Relaxed structures from a DFT study of one HCl molecule in amorphous sp²-bonded BN

They can include metastable forms, forms that only their symmetry keeps from distorting, and reference structures, such as a clean host or a free molecule. Many lattices were held, and may come from another functional. Learned potentials proposed many of the starting structures, and made any amorphous part.

A cell of the film with one added HCl (66 B, 1 Cl, 1 H and 66 N atoms), relaxed in r2SCAN+rVV10:
134
Lattice="10.9926 0.2315 -0.1493 0.2331 10.9581 -0.2662 -0.1488 -0.2657 10.8609" pbc="T T T"
N 10.73 7.442 -0.025
B 9.366 7.904 0.008
N 8.114 7.148 0.147
B 8.087 1.864 0.15
B 8.902 10.505 0.306
B 0.138 5.798 0.413
N 3.788 8.835 0.64
B 3.04 3.27 0.696
B 5.205 8.601 0.662
B 3.039 0.855 0.782
N 3.891 2.08 0.816
N 7.782 4.632 0.754
B 7.998 6.046 1.087
N 7.852 2.193 1.51
N 3.269 4.374 1.583
B 6.722 10.499 1.619
N 8.173 10.714 1.587
B 5.025 2.027 1.732
N 0.839 5.474 1.699
N 6.107 9.131 1.723
B 3.119 9.596 1.682
B 7.877 3.582 1.811
B 2.338 5.461 1.818
H 0.543 3.748 1.936
N 3.124 0.052 1.978
N 5.56 0.652 1.957
Cl 0.441 2.418 2.178
N 2.854 6.666 2.372
B 8.104 1.121 2.459
B 4.463 4.305 2.452
N 8.329 6.295 2.483
B 4.291 0.486 2.724
N 2.257 9.048 2.662
N 5.131 3.041 2.784
B 1.916 7.686 2.781
B 4.204 6.731 2.86
B 9.04 5.131 3.02
N 4.943 5.518 3.005
B 0.283 6.042 3.043
B 6.088 8.52 3.02
N 8.402 3.87 3.106
N 4.792 7.922 3.441
N 10.36 5.334 3.491
B 7.58 6.869 3.562
N 0.779 7.271 3.598
N 8.503 1.438 3.821
B 8.958 2.834 3.936
N 7.287 8.315 3.863
B 2.238 9.71 3.943
N 4.408 1.105 4.045
B 5.076 2.405 4.153
B 5.523 5.566 4.358
N 3.598 9.952 4.479
N 6.855 5.93 4.566
B 4.159 8.551 4.579
B 0.523 8.207 4.744
N 0.999 9.572 4.696
B 10.378 4.689 4.788
B 4.368 0.001 4.933
N 9.952 3.275 4.906
B 8.896 0.701 5.049
B 7.674 8.225 5.265
N 10.311 0.879 5.494
N 5.396 2.985 5.479
N 4.563 5.355 5.482
N 8.624 7.111 5.522
B 0.644 10.674 5.618
B 10.67 2.286 5.674
B 7.746 5.931 5.67
N 5.66 10.843 5.676
B 9.996 6.939 5.793
N 4.067 7.86 5.816
N 10.443 5.543 5.928
N 10.961 8.023 5.88
B 6.958 10.291 5.861
N 8.038 0.036 6.026
B 4.532 4.042 6.041
B 3.885 6.427 6.144
N 7.062 8.911 6.371
N 0.758 2.45 6.724
N 8.086 5.035 6.724
B 5.827 2.361 6.766
B 9.517 4.863 6.833
N 1.374 0.015 6.911
B 4.415 8.683 6.954
B 8.807 10.941 7.148
B 4.586 0.165 7.155
N 3.682 3.747 7.209
B 2.478 9.899 7.162
B 1.524 1.375 7.329
N 2.967 6.157 7.258
B 0.583 8.082 7.296
N 3.927 10.045 7.273
N 1.963 8.567 7.405
N 4.781 1.551 7.521
N 6.961 2.853 7.566
B 0.544 3.614 7.611
B 2.755 4.759 7.677
B 6.659 8.26 7.651
B 3.636 2.389 7.781
B 7.624 4.149 7.766
N 10.144 4.063 7.825
N 5.281 7.992 7.911
N 9.11 9.711 7.876
B 2.674 7.413 7.995
N 8.745 1.125 8.298
N 2.477 1.722 8.373
N 1.524 4.359 8.383
B 10.438 9.621 8.447
N 10.899 8.181 8.475
B 7.701 2.078 8.593
N 7.506 7.977 8.78
B 8.55 8.909 8.962
N 11.02 10.777 9.044
N 8.206 4.563 9.107
B 9.703 4.563 9.097
B 4.746 7.659 9.207
N 3.294 7.568 9.299
B 9.494 0.542 9.46
B 2.113 1.692 9.746
B 1.146 3.995 9.756
N 7.476 2.455 9.976
B 0.333 7.914 10.039
B 1.226 10.303 10.022
N 10.788 4.74 10.098
B 7.008 7.442 10.079
B 7.677 3.856 10.261
N 5.601 7.619 10.375
B 2.765 8.317 10.414
N 1.394 8.887 10.44
N 9.037 9.028 10.392
N 1.973 3.008 10.457
N 1.937 0.44 10.557
N 8.813 0.501 10.711

A cell of the film with one added HCl (66 B, 1 Cl, 1 H and 66 N atoms), relaxed in r2SCAN+rVV10:
134
Lattice="10.9926 0.2315 -0.1493 0.2331 10.9581 -0.2662 -0.1488 -0.2657 10.8609" pbc="T T T"
N 10.694 7.447 -0.044
B 9.339 7.903 -0.008
B 8.088 1.86 0.138
N 8.092 7.143 0.134
B 8.9 10.504 0.294
B 0.13 5.809 0.421
B 3.028 3.293 0.688
N 7.769 4.626 0.737
B 5.198 8.617 0.671
N 3.782 8.85 0.651
B 3.023 0.866 0.794
N 3.868 2.094 0.799
B 7.987 6.04 1.07
N 7.87 2.19 1.498
N 3.298 4.413 1.537
B 6.73 10.509 1.595
N 8.183 10.713 1.579
B 5.019 2.037 1.697
N 0.872 5.581 1.667
N 6.103 9.148 1.732
B 3.122 9.61 1.701
B 7.88 3.581 1.796
B 2.347 5.489 1.808
N 5.57 0.664 1.879
N 3.133 0.069 1.994
B 8.113 1.117 2.447
B 4.471 4.314 2.437
N 2.88 6.673 2.411
N 8.328 6.289 2.462
B 4.336 0.476 2.696
N 2.271 9.061 2.684
N 5.13 3.036 2.762
B 1.938 7.692 2.805
B 4.222 6.73 2.893
B 9.059 5.134 2.993
N 4.954 5.509 3.027
B 0.31 6.06 3.014
B 6.104 8.525 3.027
N 8.422 3.867 3.084
N 10.377 5.34 3.451
B 7.585 6.859 3.543
N 4.816 7.927 3.464
N 0.798 7.279 3.615
N 8.514 1.434 3.811
B 8.966 2.833 3.919
N 7.313 8.306 3.855
N 4.52 1.052 4.018
B 2.256 9.719 3.967
B 5.099 2.393 4.133
Cl 2.121 3.321 4.164
B 5.54 5.558 4.374
N 3.612 9.962 4.504
N 6.876 5.923 4.557
B 4.169 8.556 4.593
B 10.412 4.69 4.744
N 1.01 9.577 4.716
B 0.539 8.204 4.755
B 4.405 -0.008 4.942
N 9.981 3.267 4.868
B 8.894 0.695 5.043
B 7.692 8.211 5.261
H 1.705 2.954 5.395
N 10.307 0.882 5.506
N 5.372 2.968 5.474
N 4.6 5.362 5.519
N 8.641 7.102 5.534
B 0.644 10.676 5.63
B 10.659 2.284 5.669
B 7.767 5.92 5.659
N 5.666 10.856 5.723
B 10.013 6.923 5.792
N 4.054 7.863 5.827
N 10.459 5.519 5.908
N 10.973 8.011 5.886
B 6.959 10.279 5.868
N 8.042 0.02 6.011
B 4.527 4.038 6.045
B 3.897 6.428 6.162
N 7.059 8.896 6.357
N 0.783 2.467 6.702
N 8.101 5.002 6.697
B 5.808 2.344 6.76
B 9.528 4.836 6.81
N 1.364 0.023 6.935
B 4.399 8.686 6.963
B 8.805 10.93 7.137
B 4.574 0.167 7.184
N 3.671 3.748 7.221
B 2.467 9.9 7.184
N 2.968 6.16 7.272
B 0.58 8.075 7.304
N 3.913 10.048 7.291
B 1.521 1.371 7.358
N 1.955 8.57 7.421
N 4.756 1.557 7.54
N 6.953 2.834 7.55
B 0.546 3.633 7.621
B 6.648 8.251 7.639
B 7.621 4.13 7.745
B 2.755 4.767 7.693
B 3.621 2.398 7.806
N 10.146 4.046 7.822
N 5.269 7.999 7.914
N 9.103 9.7 7.862
B 2.67 7.416 8.009
N 8.74 1.115 8.287
N 2.454 1.732 8.408
N 1.52 4.363 8.402
B 10.427 9.608 8.443
N 10.89 8.173 8.477
B 7.693 2.066 8.581
N 7.496 7.964 8.765
B 8.535 8.903 8.947
N 11.012 10.764 9.038
N 8.192 4.551 9.087
B 9.688 4.563 9.09
B 4.737 7.675 9.214
N 3.287 7.575 9.312
B 9.491 0.535 9.448
B 2.07 1.696 9.78
B 1.11 4.002 9.776
N 7.465 2.444 9.963
B 0.317 7.908 10.044
B 1.205 10.292 10.036
N 10.761 4.75 10.096
B 6.993 7.444 10.071
B 7.663 3.848 10.244
N 5.592 7.643 10.378
B 2.754 8.321 10.429
N 9.006 9.029 10.377
N 1.903 3.001 10.497
N 1.379 8.879 10.451
N 1.896 0.443 10.59
N 8.823 0.503 10.703

A cell of the film with one added HCl (66 B, 1 Cl, 1 H and 66 N atoms), relaxed in r2SCAN+rVV10:
134
Lattice="10.9552 0.1116 -0.0539 0.1115 10.958 -0.0725 -0.0525 -0.0723 10.4392" pbc="T T T"
B 2.262 9.93 -0.009
B 9.706 10.387 0.056
B 3.877 1.942 0.185
N 8.074 5.558 0.15
B 4.738 6.732 0.244
B 8.65 6.975 0.231
N 9.981 0.867 0.313
B 5.735 0.154 0.395
N 3.272 6.931 0.399
B 0.415 0.659 0.636
N 6.682 3.486 0.587
B 6.766 5.006 0.56
N 10.099 7.148 0.55
N 5.582 5.806 1.047
B 10.848 8.241 1.128
N 10.158 9.562 1.222
N 7.737 1.298 1.315
B 9.19 1.28 1.425
N 2.659 10.058 1.371
N 3.253 1.655 1.476
B 2.414 6.925 1.535
B 7.393 2.733 1.588
N 1.281 7.981 1.603
B 2.362 0.564 1.707
N 5.919 10.917 1.802
N 0.961 0.929 1.925
B 7.238 0.134 2.032
B 1.85 9.232 2.215
B 5.259 5.647 2.49
B 9.611 9.752 2.554
B 3.127 2.489 2.654
N 2.82 6.16 2.662
N 8.167 10.109 2.656
N 9.684 1.492 2.763
N 2.219 3.651 2.825
B 3.135 4.756 2.779
N 7.947 3.197 2.856
B 5.318 10.208 2.897
B 0.153 1.445 2.959
N 4.539 4.468 2.965
B 7.432 8.972 3.164
N 5.822 6.624 3.42
N 6.016 9.049 3.352
N 8.124 7.756 3.525
B 8.636 2.131 3.601
B 5.196 7.911 3.631
B 7.264 6.588 3.654
N 10.262 9.077 3.724
N 1.77 9.559 3.651
N 4.131 10.643 3.697
N 4.025 2.246 3.789
B 4.918 3.392 3.837
B 1.194 3.514 3.834
B 7.327 4.06 3.854
B 2.825 7.008 3.853
B 9.539 7.849 3.927
N 3.784 8.133 3.942
B 3.248 9.504 3.931
N 0.661 2.174 4.096
N 7.865 5.366 4.133
B 4.45 0.993 4.292
N 10.141 6.619 4.445
B 0.637 9.14 4.435
N 6.202 3.338 4.486
B 0.543 6.022 4.512
N 0.664 4.574 4.673
N 1.763 6.83 4.725
N 8.099 1.773 4.947
B 6.63 2.044 4.957
B 8.946 5.866 4.984
N 5.604 1.023 5.274
B 0.096 1.902 5.36
N 10.273 0.853 5.743
N 0.86 8.768 5.881
H 6.808 9.923 5.856
B 8.851 1.044 5.995
B 0.375 4.215 6.029
B 1.694 7.58 5.973
Cl 7.377 8.828 6.256
N 0.338 2.853 6.384
N 8.795 6.053 6.377
B 5.209 1.108 6.676
B 10.129 6.381 6.939
B 10.83 8.906 6.936
B 10.857 0.358 6.964
N 0.038 5.094 7.133
N 4.335 2.133 7.249
N 2.122 6.907 7.211
N 8.325 0.669 7.358
B 3.222 5.882 7.447
N 4.525 6.495 7.434
B 4.473 3.603 7.47
N 5.787 4.265 7.537
B 7.999 5.684 7.515
N 10.606 7.569 7.51
N 10.366 10.12 7.462
B 5.715 5.716 7.624
N 5.876 0.269 7.687
B 0.699 2.42 7.68
N 0.803 1.014 7.818
N 3.238 4.403 7.802
N 4.645 9.119 7.921
B 7.056 1.099 7.99
N 6.915 6.478 8.046
B 7.014 3.653 8.14
B 0.981 6.981 8.083
B 9.119 10.577 8.069
N 8.205 4.417 8.271
B 4.739 7.721 8.269
N 3.043 0.151 8.438
B 3.651 1.509 8.37
B 0.125 4.528 8.428
B 5.669 10.109 8.399
B 3.439 9.688 8.481
N 6.893 2.326 8.728
N 0.997 3.415 8.717
B 2.44 3.528 8.732
B 1.634 0.404 8.809
B 6.665 7.151 9.3
N 3.187 2.452 9.427
N 2.581 8.897 9.394
N 8.79 9.989 9.399
B 8.851 4.869 9.53
N 10.249 5.182 9.45
N 1.145 6.725 9.488
N 5.263 7.342 9.584
B 7.575 9.28 9.832
N 6.296 10.046 9.781
B 2.344 7.517 9.873
B 6.201 2.366 9.999
N 1.233 -0.029 10.084
B 10.855 6.327 10.067
N 7.674 7.851 10.132
N 5.164 1.373 10.332

A cell of the film with one added HCl (66 B, 1 Cl, 1 H and 66 N atoms), relaxed in r2SCAN+rVV10:
134
Lattice="10.9552 0.1116 -0.0539 0.1115 10.958 -0.0725 -0.0525 -0.0723 10.4392" pbc="T T T"
B 2.2 9.981 0.011
B 9.827 10.366 0.003
B 6.613 0.489 0.132
Cl 3.395 3.952 0.111
N 9.969 0.88 0.238
N 5.434 1.368 0.195
N 8.114 5.545 0.156
B 8.739 6.933 0.231
B 4.815 6.784 0.354
N 3.339 6.985 0.448
B 0.414 0.758 0.538
N 6.654 3.527 0.587
B 6.792 5.05 0.619
N 10.179 7.092 0.556
H 3.28 2.744 0.716
B 10.886 8.215 1.139
N 7.653 1.154 1.183
N 5.651 5.853 1.172
N 10.143 9.545 1.213
B 9.147 1.216 1.322
N 2.596 10.141 1.392
B 4.872 1.113 1.521
B 7.343 2.737 1.552
B 2.47 6.926 1.568
N 1.316 7.988 1.611
B 2.382 0.631 1.778
N 0.998 1.14 1.773
N 3.483 1.55 1.851
B 7.124 0.167 2.222
B 1.827 9.268 2.221
N 5.712 0.329 2.422
B 9.525 9.727 2.518
N 9.643 1.481 2.639
B 5.25 5.651 2.607
N 2.855 6.127 2.682
N 8.067 10.101 2.686
B 0.125 1.517 2.828
N 7.869 3.122 2.821
B 3.19 4.716 2.834
N 2.281 3.608 2.94
B 3.194 2.437 3.029
N 4.588 4.444 3.105
B 7.324 9.028 3.341
B 5.237 10.374 3.332
N 5.743 6.683 3.53
N 5.918 9.13 3.535
B 8.648 2.108 3.551
N 1.67 9.592 3.639
N 8.004 7.819 3.735
B 5.102 7.966 3.729
N 10.162 9.084 3.686
B 1.157 3.527 3.815
B 7.17 6.617 3.762
B 7.298 4.028 3.867
B 2.776 6.994 3.864
N 3.982 10.676 3.917
N 0.581 2.191 4.006
B 9.445 7.876 3.988
N 3.681 8.151 3.991
B 3.13 9.535 4.027
B 4.922 3.396 4.066
N 7.826 5.36 4.079
N 3.975 2.318 4.217
N 10.068 6.643 4.445
B 0.524 9.174 4.38
B 0.468 6.036 4.484
N 6.259 3.315 4.607
N 0.554 4.583 4.605
N 1.681 6.831 4.701
B 4.271 0.985 4.851
N 8.203 1.803 4.905
B 6.721 1.985 4.97
B 8.892 5.855 4.972
N 5.873 0.888 5.214
B 0.011 1.881 5.25
N 10.284 0.775 5.615
N 0.729 8.79 5.8
B 1.6 7.659 5.899
B 8.892 1.056 5.95
B 0.259 4.21 5.954
N 3.909 0.575 6.267
N 0.16 2.838 6.281
N 8.76 6.026 6.37
B 5.315 0.419 6.452
B 10.874 0.306 6.827
B 10.104 6.375 6.928
B 10.75 8.889 6.876
N 0.028 5.102 7.079
N 2.08 7.15 7.166
N 8.354 0.761 7.343
B 3.184 6.178 7.361
N 10.331 10.126 7.352
B 3.471 1.147 7.475
B 0.628 2.379 7.534
B 4.266 3.829 7.511
N 3.111 4.756 7.455
B 7.957 5.68 7.508
N 10.555 7.575 7.516
N 5.642 4.359 7.65
N 4.515 6.694 7.551
N 5.975 0.189 7.73
N 0.777 0.988 7.701
N 3.5 2.592 7.706
B 5.648 5.819 7.697
B 7.038 1.157 7.949
B 2.424 3.578 7.979
N 6.915 6.529 8.044
B 9.165 10.634 8.014
B 0.975 7.101 8.076
B 6.874 3.706 8.186
N 4.687 9.214 8.18
N 8.122 4.406 8.277
B 0.173 4.503 8.36
N 2.964 0.189 8.48
N 1.092 3.374 8.498
B 4.786 7.818 8.451
B 3.417 9.754 8.599
B 5.746 10.143 8.563
N 6.693 2.354 8.726
B 1.58 0.41 8.751
B 6.751 7.166 9.333
N 9.004 9.928 9.313
N 10.286 5.126 9.411
B 8.86 4.844 9.501
N 1.193 6.739 9.461
N 2.561 8.927 9.467
N 5.383 7.391 9.715
B 7.832 9.246 9.787
N 6.649 10.139 9.802
B 2.376 7.539 9.922
N 1.153 -0.035 10.021
B 6.033 2.461 10.045
B 10.918 6.278 10.039
N 7.819 7.838 10.109

A cell of the film with one added HCl (66 B, 1 Cl, 1 H and 66 N atoms), relaxed in r2SCAN+rVV10:
134
Lattice="10.9552 0.1116 -0.0539 0.1115 10.958 -0.0725 -0.0525 -0.0723 10.4392" pbc="T T T"
B 2.256 9.919 -0.007
N 8.067 5.55 0.129
B 9.691 10.38 0.078
B 3.864 1.925 0.177
B 4.726 6.722 0.232
B 8.629 6.987 0.185
N 9.971 0.858 0.329
B 5.724 0.133 0.387
N 3.259 6.919 0.392
N 10.069 7.183 0.502
B 0.408 0.649 0.648
N 6.675 3.472 0.578
B 6.752 4.996 0.554
N 5.59 5.823 1.054
B 10.827 8.245 1.129
N 7.728 1.272 1.325
N 10.133 9.56 1.254
B 9.185 1.266 1.446
N 2.653 10.045 1.373
N 3.247 1.643 1.47
H 9.479 4.721 1.505
B 2.406 6.917 1.535
B 7.375 2.708 1.587
N 1.261 7.969 1.607
B 2.358 0.553 1.718
Cl 10.7 4.312 1.656
N 5.923 10.853 1.789
N 0.956 0.918 1.935
B 7.235 0.105 2.048
B 1.84 9.223 2.217
B 5.28 5.691 2.506
B 3.166 2.489 2.645
B 9.609 9.76 2.597
N 2.846 6.174 2.665
N 8.171 10.12 2.723
N 9.678 1.464 2.788
N 2.278 3.649 2.848
B 3.173 4.77 2.798
N 7.929 3.174 2.852
B 5.321 10.223 2.933
B 0.151 1.437 2.972
N 4.579 4.508 2.99
B 7.441 9.03 3.326
N 5.842 6.679 3.431
N 6.031 9.112 3.494
B 8.63 2.114 3.611
N 1.772 9.566 3.647
B 7.265 6.627 3.725
N 8.115 7.817 3.733
B 5.208 7.958 3.684
N 4.113 10.677 3.69
N 4.086 2.264 3.75
B 4.957 3.42 3.841
B 1.231 3.505 3.838
B 7.342 4.067 3.844
N 10.275 9.093 3.764
B 2.844 7.029 3.852
B 3.245 9.53 3.93
B 9.557 7.87 4.011
N 3.79 8.162 3.95
N 0.676 2.169 4.1
N 7.893 5.377 4.091
B 4.469 1.017 4.288
N 10.176 6.615 4.446
B 0.656 9.154 4.448
N 6.229 3.367 4.51
B 0.581 6.017 4.509
N 0.728 4.574 4.682
N 1.787 6.844 4.726
N 8.103 1.776 4.961
B 6.636 2.061 4.971
B 8.974 5.858 4.963
N 5.602 1.056 5.268
B 0.11 1.904 5.365
N 10.277 0.861 5.755
N 0.895 8.785 5.892
B 8.851 1.029 5.994
B 0.42 4.215 6.022
B 1.717 7.589 5.974
N 0.359 2.855 6.388
N 8.808 6.048 6.351
B 5.212 1.08 6.66
B 10.141 6.385 6.907
B 10.853 8.911 6.935
B 10.857 0.366 6.977
N 0.061 5.106 7.1
N 2.131 6.902 7.209
N 8.316 0.623 7.349
N 4.333 2.104 7.254
B 3.213 5.86 7.428
N 4.515 6.472 7.379
B 4.458 3.578 7.464
N 5.768 4.248 7.521
B 7.988 5.688 7.468
N 10.612 7.572 7.487
N 10.374 10.116 7.465
B 5.703 5.7 7.575
N 5.883 0.224 7.656
B 0.688 2.433 7.696
N 0.787 1.026 7.845
N 3.225 4.384 7.799
N 4.628 9.094 7.896
B 7.05 1.065 7.976
N 6.901 6.497 7.976
B 6.991 3.634 8.116
B 0.981 6.977 8.067
B 9.125 10.563 8.076
N 8.17 4.415 8.227
B 4.715 7.692 8.229
N 3.027 0.133 8.434
B 3.632 1.488 8.361
B 0.115 4.555 8.398
B 5.659 10.081 8.373
B 3.426 9.671 8.47
N 6.885 2.302 8.71
N 0.973 3.439 8.73
B 2.42 3.521 8.736
B 1.622 0.4 8.822
B 6.638 7.144 9.247
N 3.161 2.429 9.42
N 10.196 5.257 9.355
N 2.579 8.887 9.395
N 8.789 9.977 9.405
B 8.822 4.894 9.461
N 1.133 6.73 9.475
N 5.237 7.302 9.545
B 7.559 9.274 9.813
N 6.281 10.031 9.764
B 2.335 7.51 9.868
B 6.197 2.347 9.986
B 10.823 6.365 10.018
N 1.22 -0.044 10.092
N 7.643 7.84 10.083
N 5.158 1.359 10.332

A cell of the film with one added HCl (66 B, 1 Cl, 1 H and 66 N atoms), relaxed in r2SCAN+rVV10:
134
Lattice="10.8452 0.2062 -0.0122 0.2051 10.6247 0.0853 -0.0116 0.0853 10.9186" pbc="T T T"
N 4.74 0.258 0.096
N 6.773 1.627 0.128
B 10.399 2.672 0.255
N 2.492 3.761 0.258
B 3.384 4.914 0.358
N 10.794 1.318 0.63
B 1.03 7.736 0.616
B 1.375 1.165 0.925
N 10.565 7.462 0.899
B 10.133 10.771 0.943
N 8.863 4.989 1.045
B 5.657 5.65 0.985
B 3.197 8.928 1.136
N 0.102 3.509 1.159
N 4.45 4.929 1.321
B 1.493 3.714 1.362
B 6.957 1.247 1.517
N 1.986 8.23 1.613
B 5.007 10.545 1.553
B 10.022 4.589 1.82
B 8.105 6.017 1.79
N 6.667 5.947 1.995
N 4.086 9.565 2.077
N 1.977 1.23 2.239
B 10.031 7.623 2.215
N 5.807 0.657 2.251
N 8.12 1.726 2.297
N 9.743 10.374 2.332
B 2.864 2.405 2.498
B 4.527 4.107 2.524
N 2.141 3.724 2.629
N 4.239 2.625 2.652
N 8.861 6.929 2.677
B 8.911 0.761 3.047
B 5.435 1.848 2.953
B 1.521 7.912 2.995
N 10.254 4.976 3.218
N 10.916 8.313 3.173
B 10.731 9.727 3.195
B 7.767 2.658 3.342
B 1.746 0.414 3.415
B 6.243 5.745 3.395
B 3.931 9.691 3.547
N 5.306 4.665 3.575
B 9.524 6.122 3.714
N 6.402 2.56 3.764
B 1.713 3.96 3.99
N 3.008 0.13 4.091
B 10.178 3.736 4.056
N 2.26 7.355 4.071
N 0.721 10.425 4.054
N 8.824 3.243 4.222
B 3.684 7.464 4.446
N 4.446 8.701 4.43
N 9.106 0.859 4.547
B 5.756 3.637 4.496
N 0.651 3.106 4.607
N 6.744 6.38 4.646
N 2.438 4.981 4.662
B 1.691 6.227 4.865
B 10.478 0.654 4.951
N 9.32 6.281 5.141
B 8.64 2.129 5.215
N 4.314 6.426 5.176
B 3.263 0.55 5.443
B 7.924 5.988 5.408
B 1.167 2.074 5.477
B 5.652 6.91 5.46
B 3.468 5.354 5.605
N 2.6 1.811 5.821
B 4.852 9.08 5.8
N 5.727 3.621 5.936
N 0.184 1.204 6.127
N 0.87 6.14 6.09
B 10.286 6.123 6.214
B 7.177 3.789 6.304
N 7.991 2.529 6.42
N 5.672 8.054 6.434
N 4.382 10.37 6.358
N 7.661 5.105 6.558
H 10.937 8.296 6.635
B 5.226 2.473 6.707
N 5.967 1.256 7.045
N 3.151 5.235 7.03
Cl 9.984 9.099 7.001
B 1.785 5.703 7.235
B 2.783 2.068 7.275
B 4.982 0.198 7.437
B 7.308 1.69 7.423
B 0.364 1.277 7.549
N 4.055 2.609 7.625
N 9.776 5.836 7.555
B 8.371 5.535 7.732
B 4.28 5.527 7.922
B 5.577 7.743 7.866
N 1.684 1.663 8.124
N 4.547 6.903 8.429
N 5.233 4.587 8.547
N 10.182 1.257 8.591
N 1.239 5.866 8.559
B 10.654 5.918 8.683
N 6.672 8.198 8.746
N 7.785 1.799 8.768
B 4.615 3.297 8.804
N 5.16 10.14 8.805
N 7.556 5.866 8.913
B 9.167 2.218 9.106
B 6.494 9.536 9.161
B 6.24 5.45 9.326
B 7.663 7.331 9.31
B 1.737 0.974 9.414
N 1.33 10.239 9.533
B 10.748 10.801 9.566
B 1.945 6.531 9.662
B 7.328 1.028 9.912
B 4.462 6.577 9.885
N 7.539 10.171 9.89
N 10.065 5.809 10.004
B 2.029 9.074 9.955
N 4.458 2.643 10.108
N 9.507 3.236 10.126
N 1.336 7.787 10.094
N 8.714 7.936 10.116
B 4.392 10.103 10.108
B 8.691 9.396 10.248
N 3.187 6.088 10.341
N 5.709 6.186 10.515
B 3.049 2.671 10.623
B 9.351 4.718 10.571
B 9.796 7.113 10.638
N 3.373 9.186 10.578
N 9.849 10.208 10.63
N 2.2 1.497 10.661
B 5.299 1.622 10.675

A cell of the film with one added HCl (66 B, 1 Cl, 1 H and 66 N atoms), relaxed in r2SCAN+rVV10:
134
Lattice="10.8452 0.2062 -0.0122 0.2051 10.6247 0.0853 -0.0116 0.0853 10.9186" pbc="T T T"
N 4.741 0.252 0.101
N 6.772 1.626 0.143
B 10.397 2.679 0.25
N 2.486 3.768 0.245
B 3.382 4.918 0.343
N 10.785 1.326 0.641
B 1.04 7.716 0.599
B 1.364 1.167 0.946
N 10.569 7.461 0.884
N 8.864 4.997 1.03
B 5.654 5.654 0.975
B 10.132 10.778 0.974
B 3.205 8.909 1.13
N 0.097 3.518 1.152
B 1.489 3.717 1.349
N 4.446 4.931 1.311
B 6.953 1.241 1.529
N 2.002 8.193 1.6
B 5.003 10.54 1.558
B 10.017 4.597 1.813
B 8.104 6.026 1.773
N 6.667 5.954 1.98
N 4.08 9.559 2.079
B 10.037 7.624 2.198
N 5.802 0.651 2.261
N 1.955 1.222 2.267
N 8.118 1.716 2.315
N 9.78 10.392 2.378
B 2.86 2.399 2.501
B 4.53 4.107 2.514
N 2.137 3.711 2.612
N 4.236 2.621 2.65
N 8.861 6.941 2.657
B 5.432 1.844 2.962
B 1.534 7.861 2.978
B 8.915 0.766 3.074
N 10.243 4.983 3.213
N 10.932 8.302 3.16
B 10.743 9.706 3.229
B 1.748 0.41 3.442
B 7.763 2.658 3.352
B 6.245 5.752 3.381
B 3.922 9.675 3.547
N 5.317 4.665 3.558
B 9.52 6.138 3.704
N 6.398 2.558 3.774
B 1.737 3.93 3.984
N 2.264 7.277 4.041
N 3.012 0.124 4.098
B 10.179 3.746 4.052
N 0.731 10.385 4.14
N 8.824 3.251 4.226
B 3.677 7.429 4.45
N 4.417 8.681 4.435
B 5.755 3.646 4.493
N 9.096 0.875 4.579
N 0.656 3.102 4.595
N 2.504 4.917 4.649
N 6.744 6.394 4.625
B 1.709 6.144 4.852
B 10.453 0.703 4.987
N 9.317 6.333 5.125
B 8.634 2.162 5.239
N 4.322 6.41 5.19
B 3.274 0.547 5.449
B 7.927 6.023 5.39
B 1.158 2.088 5.491
B 5.654 6.91 5.453
H 1.269 9.421 5.496
B 3.496 5.319 5.614
N 2.585 1.791 5.839
B 4.854 9.079 5.793
N 5.715 3.643 5.935
N 0.872 5.996 6.045
N 0.148 1.257 6.152
B 10.292 6.168 6.196
B 7.164 3.826 6.31
N 4.429 10.386 6.335
N 7.982 2.567 6.437
N 5.684 8.056 6.422
N 7.664 5.139 6.543
B 5.22 2.491 6.712
Cl 1.462 8.935 6.745
N 3.159 5.203 7.033
N 5.97 1.284 7.053
B 1.778 5.65 7.21
B 2.776 2.047 7.293
B 4.995 0.212 7.431
B 7.302 1.718 7.435
N 9.757 5.943 7.542
B 0.361 1.262 7.575
N 4.045 2.607 7.633
B 8.365 5.587 7.716
B 4.282 5.514 7.917
B 5.58 7.742 7.853
N 1.683 1.627 8.147
N 4.56 6.892 8.413
N 5.24 4.576 8.549
N 1.237 5.854 8.533
N 10.17 1.227 8.602
B 10.648 5.956 8.66
N 6.666 8.21 8.74
N 7.78 1.809 8.779
B 4.614 3.292 8.811
N 5.159 10.156 8.801
N 7.551 5.881 8.906
B 9.165 2.211 9.109
B 6.489 9.547 9.157
B 6.24 5.453 9.32
B 7.654 7.342 9.307
B 1.736 0.961 9.451
B 1.947 6.521 9.629
N 1.314 10.242 9.612
B 10.739 10.8 9.612
B 7.324 1.034 9.921
B 4.465 6.578 9.869
N 7.531 10.178 9.895
N 10.064 5.82 9.986
B 2.028 9.066 9.967
N 4.455 2.636 10.115
N 9.517 3.239 10.114
N 1.34 7.775 10.075
N 8.709 7.946 10.111
B 4.394 10.102 10.106
N 3.191 6.083 10.316
B 8.677 9.403 10.265
N 5.709 6.193 10.508
B 3.049 2.672 10.633
B 9.359 4.727 10.556
B 9.793 7.119 10.626
N 3.382 9.175 10.573
N 2.2 1.499 10.692
B 5.297 1.618 10.684
N 9.828 10.213 10.669
